Relaxed structures: Fm-3m Ag(100) on P-43m Cu3VSe4(100)

8 cells of Ag(100) on 2 of Cu3VSe4(100), with [010] along [011]; the film is strained by −3.9% and −3.9% in the plane and +5.1% along its normal. The learned potential PET-MAD placed the film on the substrate, for up to three pairs of terminations. DFT then relaxed up to 6 Å on each side of the interface, with the rest of the substrate held and the rest of the film rigid, and the same atoms of each slab alone.

The interface (Ag48Cu24Se32V8), relaxed in r2SCAN+rVV10:
112
Lattice="5.5464 5.5464 0 -5.5464 5.5464 0 0 0 48" pbc="T T F"
Cu 2.764 2.769 7.011
Se -1.466 4.08 8.103
Se 1.457 7.002 8.101
Se 1.376 1.379 8.158
Se -1.387 9.703 8.158
Cu -0.022 2.81 9.494
Cu -2.738 5.523 9.491
Cu 2.727 5.563 9.493
Cu 0.015 8.27 9.492
V 2.77 8.315 9.466
V 2.768 2.768 9.553
Se 4.125 6.958 10.848
Se 1.412 9.669 10.847
Se 1.412 4.126 10.869
Se -1.422 6.956 10.868
Cu -2.773 2.773 12.275
Cu 2.773 2.773 12.275
Se 1.415 1.415 13.69
Se -1.415 4.131 13.69
Se 4.131 4.131 13.69
Se 1.415 6.962 13.69
V -2.773 2.773 15.048
Cu 0 2.773 15.048
V 2.773 2.773 15.048
Cu -2.773 5.546 15.048
Cu 2.773 5.546 15.048
Cu 0 8.32 15.048
Se -1.415 1.415 16.406
Se -4.131 4.131 16.406
Se 1.415 4.131 16.406
Se -1.415 6.962 16.406
Cu -2.773 2.773 17.821
Cu 2.773 2.773 17.821
Se 1.415 1.415 19.237
Se -1.415 4.131 19.237
Se 4.131 4.131 19.237
Se 1.415 6.962 19.237
V -2.773 2.773 20.595
Cu 0 2.773 20.595
V 2.773 2.773 20.595
Cu -2.773 5.546 20.595
Cu 2.773 5.546 20.595
Cu 0 8.32 20.595
Se -1.415 1.415 21.953
Se -4.131 4.131 21.953
Se 1.415 4.131 21.953
Se -1.415 6.962 21.953
Cu -2.768 2.778 23.337
Cu 2.781 2.781 23.37
Se -1.392 4.154 24.727
Se 1.407 6.954 24.734
Se 1.428 1.429 24.792
Se 4.136 4.137 24.79
V -2.765 2.783 26.042
Cu 0.03 2.84 26.12
Cu 2.727 5.536 26.123
Cu -2.706 5.577 26.119
Cu -0.012 8.275 26.123
V 2.783 2.784 26.165
Se -1.387 1.412 27.413
Se -4.136 4.162 27.412
Se 1.457 4.109 27.553
Se -1.437 7.004 27.553
Cu -2.724 2.825 28.693
Ag 1.436 1.44 30.307
Ag -4.119 4.233 30.349
Ag 1.45 4.21 30.277
Ag 4.221 4.229 30.312
Ag -1.34 7.004 30.277
Ag -1.317 1.435 30.35
Ag -1.308 4.246 30.362
Ag 1.416 6.965 30.371
Ag 0.057 0.062 32.431
Ag 2.828 2.833 32.428
Ag 0.055 5.607 32.441
Ag -2.718 2.833 32.457
Ag 0.07 2.838 32.461
Ag -2.714 5.621 32.46
Ag 2.827 5.591 32.462
Ag 0.039 8.378 32.461
Ag -1.324 1.442 34.598
Ag 1.444 1.448 34.616
Ag -4.109 4.226 34.598
Ag -1.327 4.224 34.615
Ag 1.443 4.221 34.607
Ag 4.216 4.221 34.615
Ag -1.33 6.995 34.607
Ag 1.44 6.992 34.615
Ag 0.058 0.062 36.763
Ag -2.715 2.836 36.763
Ag 0.058 2.836 36.763
Ag 2.831 2.836 36.763
Ag -2.715 5.609 36.763
Ag 0.058 5.609 36.763
Ag 2.831 5.609 36.763
Ag 0.058 8.382 36.763
Ag -1.336 1.442 38.911
Ag 1.438 1.441 38.911
Ag -4.109 4.215 38.911
Ag -1.336 4.215 38.911
Ag 1.438 4.215 38.911
Ag 4.211 4.215 38.911
Ag -1.336 6.988 38.911
Ag 1.438 6.988 38.911
Ag 0.05 0.056 41.035
Ag -2.723 2.829 41.035
Ag 0.05 2.829 41.035
Ag 2.824 2.829 41.035
Ag -2.723 5.603 41.035
Ag 0.05 5.603 41.035
Ag 2.824 5.603 41.035
Ag 0.05 8.376 41.035

The strained slab of Fm-3m Ag(100) alone (Ag48), relaxed in r2SCAN+rVV10:
48
Lattice="5.5464 5.5464 0 -5.5464 5.5464 0 0 0 24" pbc="T T F"
Ag -1.333 1.445 6.653
Ag 1.439 1.448 6.654
Ag -4.101 4.222 6.656
Ag -1.327 4.218 6.654
Ag 1.446 4.22 6.653
Ag 4.218 4.218 6.654
Ag -1.334 6.991 6.655
Ag 1.439 6.994 6.655
Ag -2.724 2.829 8.781
Ag 0.049 2.834 8.778
Ag 2.823 2.83 8.781
Ag -5.483 5.608 8.781
Ag -2.71 5.603 8.78
Ag 0.063 5.607 8.78
Ag 2.836 5.603 8.779
Ag 0.05 8.381 8.78
Ag -1.331 1.448 10.927
Ag 1.442 1.45 10.928
Ag -4.101 4.222 10.928
Ag -1.328 4.22 10.928
Ag 1.445 4.222 10.927
Ag 4.218 4.22 10.928
Ag -1.332 6.993 10.929
Ag 1.443 6.995 10.928
Ag 0.061 0.061 13.074
Ag -2.712 2.835 13.074
Ag 0.061 2.835 13.074
Ag 2.834 2.835 13.074
Ag -2.712 5.608 13.074
Ag 0.061 5.608 13.074
Ag 2.835 5.608 13.074
Ag 0.061 8.381 13.074
Ag -1.333 1.441 15.222
Ag 1.441 1.441 15.222
Ag -4.106 4.214 15.222
Ag -1.332 4.214 15.222
Ag 1.441 4.214 15.222
Ag 4.214 4.214 15.222
Ag -1.333 6.987 15.222
Ag 1.441 6.987 15.222
Ag 0.054 0.055 17.347
Ag -2.72 2.829 17.347
Ag 0.053 2.829 17.347
Ag 2.827 2.828 17.347
Ag -2.72 5.602 17.347
Ag 0.053 5.602 17.347
Ag 2.827 5.602 17.347
Ag 0.054 8.375 17.347
